Relaxed point defects in Nb3HfN6 (P21/m)

Each is one defect in a periodic cell, named by the atoms that it adds and removes. Nearby atoms may have rearranged, and its site needn't be the most stable one. Unless it was free, the lattice is the bulk crystal's, which may come from another functional.

One N vacancy (Hf8N47Nb24), relaxed in r2SCAN:
79
Lattice="0.0524 6.0812 -8.132 -0.1049 0 16.2639 8.3205 0 -8.1277" pbc="T T T"
Hf 5.794 5.337 -12.205
N 7.386 3.81 -11.743
N 6.485 5.325 -9.718
Nb 4.381 5.349 -9.582
Nb 1.631 5.313 -8.193
Nb 6.702 3.806 -8.111
N 5.189 2.288 -7.689
N 5.195 5.395 -7.618
N 7.976 2.28 -7.102
N 7.918 5.364 -7.066
N 1.884 3.792 -6.59
Nb 4.001 3.806 -6.631
N 6.141 0.76 -5.751
N 6.13 3.835 -5.734
Nb 8.181 0.76 -5.566
Nb 8.17 3.798 -5.567
N 3.825 5.371 -5.163
N 3.793 2.285 -5.145
N 1.019 5.318 -4.511
Hf 5.742 2.264 -4.073
Hf 2.591 3.799 -4.007
Hf 5.684 5.25 -3.997
N 7.343 0.76 -3.612
N 7.333 3.792 -3.611
N 4.532 0.76 -2.969
N 4.533 3.785 -2.945
Nb 0.131 2.284 -2.585
Nb 0.156 5.32 -2.558
N 2.172 2.294 -2.342
N 2.195 5.313 -2.337
N 6.432 2.277 -1.586
N 6.412 5.341 -1.593
Nb 4.328 2.252 -1.45
Nb 4.323 5.306 -1.45
N 0.295 0.76 -1.062
N 0.319 3.801 -1.028
N 3.101 0.76 -0.466
N 3.161 3.803 -0.41
Nb 6.626 0.76 -0.162
Nb 1.578 2.288 -0.061
Nb 6.649 3.796 0.021
Nb 1.622 5.309 -0.03
N 5.136 5.314 0.443
N 5.142 2.206 0.514
N 7.924 5.322 1.03
N 7.865 2.237 1.066
Nb 3.835 0.76 1.441
N 1.805 0.76 1.517
N 1.831 3.809 1.542
Nb 3.948 3.796 1.501
N 6.078 3.767 2.398
Nb 8.117 3.803 2.565
N 3.772 2.23 2.968
N 3.741 5.316 2.987
N 0.967 2.283 3.621
N 0.973 5.309 3.628
Hf 2.54 0.76 4.146
N 7.117 0.76 4.127
Hf 5.632 2.351 4.135
Hf 2.539 3.803 4.125
N 4.468 0.76 5.196
N 4.48 3.817 5.187
Nb 0.078 5.318 5.547
Nb 0.104 2.282 5.574
N 2.143 2.288 5.795
N 2.119 5.308 5.79
N 6.359 2.261 6.538
Nb 4.27 2.295 6.682
N 0.313 0.76 7.09
N 0.267 3.8 7.104
N 3.125 0.76 7.744
N 3.109 3.799 7.722
Nb 1.57 2.292 8.102
Nb 6.626 0.76 8.16
N 1.846 0.76 9.694
Nb 3.947 0.76 9.659
Nb 0.038 0.76 10.535
N 0.921 2.292 11.76
Hf 2.504 0.76 12.301
